Relaxed structures: P-3m1 Sc2C(0001) on Fm-3m CaO(100)

6 cells of Sc2C(0001) on 5 of CaO(100), with [11-20] along [011]; the film is strained by +2.0% and −1.8% in the plane and +0.2% along its normal. The learned potential PET-MAD placed the film on the substrate, for up to three pairs of terminations. DFT then relaxed up to 6 Å on each side of the interface, with the rest of the substrate held and the rest of the film rigid, and the same atoms of each slab alone.

The interface (18 C, 40 Ca, 40 O and 36 Sc atoms), relaxed in r2SCAN+rVV10:
134
Lattice="3.3892 0 0 0 16.9459 0 0 0 46.08" pbc="T T F"
Ca 1.695 1.692 6.614
O 3.389 3.386 6.645
Ca 1.695 5.081 6.614
O 3.389 6.775 6.645
Ca 1.695 8.47 6.614
O 3.389 10.165 6.645
Ca 1.695 11.859 6.614
O 3.389 13.554 6.645
Ca 1.695 15.248 6.614
O 3.389 16.943 6.645
Ca 0.001 -0.001 8.98
O 1.694 1.694 8.99
Ca 0.001 3.388 8.98
O 1.694 5.084 8.99
Ca 0.001 6.777 8.98
O 1.694 8.473 8.99
Ca 0.001 10.166 8.98
O 1.694 11.862 8.99
Ca 0.001 13.556 8.98
O 1.694 15.251 8.99
O 0 0 11.371
Ca 1.695 1.695 11.371
O 0 3.389 11.371
Ca 1.695 5.084 11.371
O 0 6.778 11.371
Ca 1.695 8.473 11.371
O 0 10.168 11.371
Ca 1.695 11.862 11.371
O 0 13.557 11.371
Ca 1.695 15.251 11.371
Ca 0 0 13.768
O 1.695 1.695 13.768
Ca 0 3.389 13.768
O 1.695 5.084 13.768
Ca 0 6.778 13.768
O 1.695 8.473 13.768
Ca 0 10.168 13.768
O 1.695 11.862 13.768
Ca 0 13.557 13.768
O 1.695 15.251 13.768
O 0 0 16.164
Ca 1.695 1.695 16.164
O 0 3.389 16.164
Ca 1.695 5.084 16.164
O 0 6.778 16.164
Ca 1.695 8.473 16.164
O 0 10.168 16.164
Ca 1.695 11.862 16.164
O 0 13.557 16.164
Ca 1.695 15.251 16.164
Ca 0 0 18.561
O 1.695 1.695 18.561
Ca 0 3.389 18.561
O 1.695 5.084 18.561
Ca 0 6.778 18.561
O 1.695 8.473 18.561
Ca 0 10.168 18.561
O 1.695 11.862 18.561
Ca 0 13.557 18.561
O 1.695 15.251 18.561
Ca 1.695 1.722 20.902
O 0 3.4 20.867
Ca 1.692 5.053 20.902
O 0.006 16.873 20.933
O 3.38 6.883 20.954
Ca 1.685 8.438 20.964
Ca 1.68 11.87 20.963
O 3.388 13.498 21.022
Ca 1.706 15.293 20.982
O 3.373 10.19 21.059
O 1.693 1.703 23.102
O 1.671 5.116 23.091
Ca 0.017 3.388 23.343
Ca 3.373 0.137 23.359
Ca 3.364 6.622 23.389
Ca 3.338 10.135 23.389
Ca 0.045 13.634 23.359
O 1.77 15.157 23.455
O 1.721 8.567 23.74
O 1.541 11.849 23.722
Sc 0.827 11.787 25.904
Sc 2.203 8.641 26.059
Sc 2.23 14.927 26.102
Sc 0.618 5.875 26.631
Sc 0.614 0.602 26.668
Sc 2.269 3.249 26.747
C 2.416 10.768 26.978
C 0.601 13.73 27.001
C 0.59 7.931 27.397
C 2.291 16.49 27.678
C 0.585 2.36 27.918
C 2.303 5.139 27.871
Sc 2.367 12.685 28.307
Sc 0.646 9.941 28.391
Sc 2.3 7.165 28.847
Sc 0.596 15.394 28.758
Sc 2.297 1.322 29.108
Sc 0.589 4.236 29.15
Sc 0.6 2.299 31.838
Sc 2.295 5.123 31.838
Sc 0.6 7.947 31.838
Sc 2.295 10.772 31.838
Sc 0.6 13.596 31.838
Sc 2.295 16.42 31.838
C 2.295 1.359 33.072
C 0.6 4.184 33.072
C 2.295 7.008 33.072
C 0.6 9.832 33.072
C 2.295 12.657 33.072
C 0.6 15.481 33.072
Sc 0.598 0.424 34.306
Sc 2.292 3.248 34.306
Sc 0.598 6.072 34.306
Sc 2.292 8.897 34.306
Sc 0.598 11.721 34.306
Sc 2.292 14.545 34.306
Sc 2.284 0.985 37.246
Sc 0.59 3.809 37.246
Sc 2.284 6.634 37.246
Sc 0.59 9.458 37.246
Sc 2.284 12.282 37.246
Sc 0.59 15.107 37.246
C 0.589 0.044 38.516
C 2.283 2.869 38.516
C 0.589 5.693 38.516
C 2.283 8.517 38.516
C 0.589 11.342 38.516
C 2.283 14.166 38.516
Sc 0.587 1.939 39.68
Sc 2.282 4.763 39.68
Sc 0.587 7.587 39.68
Sc 2.282 10.412 39.68
Sc 0.587 13.236 39.68
Sc 2.282 16.06 39.68

The strained slab of P-3m1 Sc2C(0001) alone (18 C and 36 Sc atoms), relaxed in r2SCAN+rVV10:
54
Lattice="3.3892 0 0 0 16.9459 0 0 0 26.88" pbc="T T F"
Sc 0.567 0.53 6.805
Sc 2.261 3.354 6.805
Sc 0.567 6.179 6.805
Sc 2.261 9.003 6.806
Sc 0.566 11.827 6.806
Sc 2.261 14.652 6.806
C 0.566 2.421 7.901
C 2.261 5.246 7.901
C 0.566 8.07 7.901
C 2.261 10.894 7.901
C 0.566 13.719 7.901
C 2.261 16.543 7.901
Sc 2.261 1.473 9.23
Sc 0.566 4.297 9.23
Sc 2.261 7.122 9.23
Sc 0.566 9.946 9.23
Sc 2.261 12.77 9.23
Sc 0.566 15.595 9.23
Sc 0.562 2.202 12.21
Sc 2.256 5.026 12.21
Sc 0.562 7.85 12.21
Sc 2.256 10.675 12.21
Sc 0.562 13.499 12.21
Sc 2.256 16.323 12.21
C 2.256 1.262 13.445
C 0.562 4.087 13.445
C 2.256 6.911 13.445
C 0.562 9.735 13.445
C 2.256 12.56 13.445
C 0.562 15.384 13.445
Sc 0.559 0.327 14.679
Sc 2.254 3.151 14.679
Sc 0.559 5.975 14.679
Sc 2.254 8.8 14.679
Sc 0.559 11.624 14.679
Sc 2.254 14.448 14.679
Sc 2.246 0.888 17.619
Sc 0.551 3.712 17.619
Sc 2.246 6.537 17.619
Sc 0.551 9.361 17.619
Sc 2.246 12.185 17.619
Sc 0.551 15.009 17.619
C 2.245 2.772 18.889
C 0.55 5.596 18.889
C 2.245 8.42 18.889
C 0.55 11.245 18.889
C 2.245 14.069 18.889
C 0.55 16.893 18.889
Sc 0.549 1.842 20.053
Sc 2.244 4.666 20.053
Sc 0.549 7.49 20.053
Sc 2.244 10.315 20.053
Sc 0.549 13.139 20.053
Sc 2.244 15.963 20.053
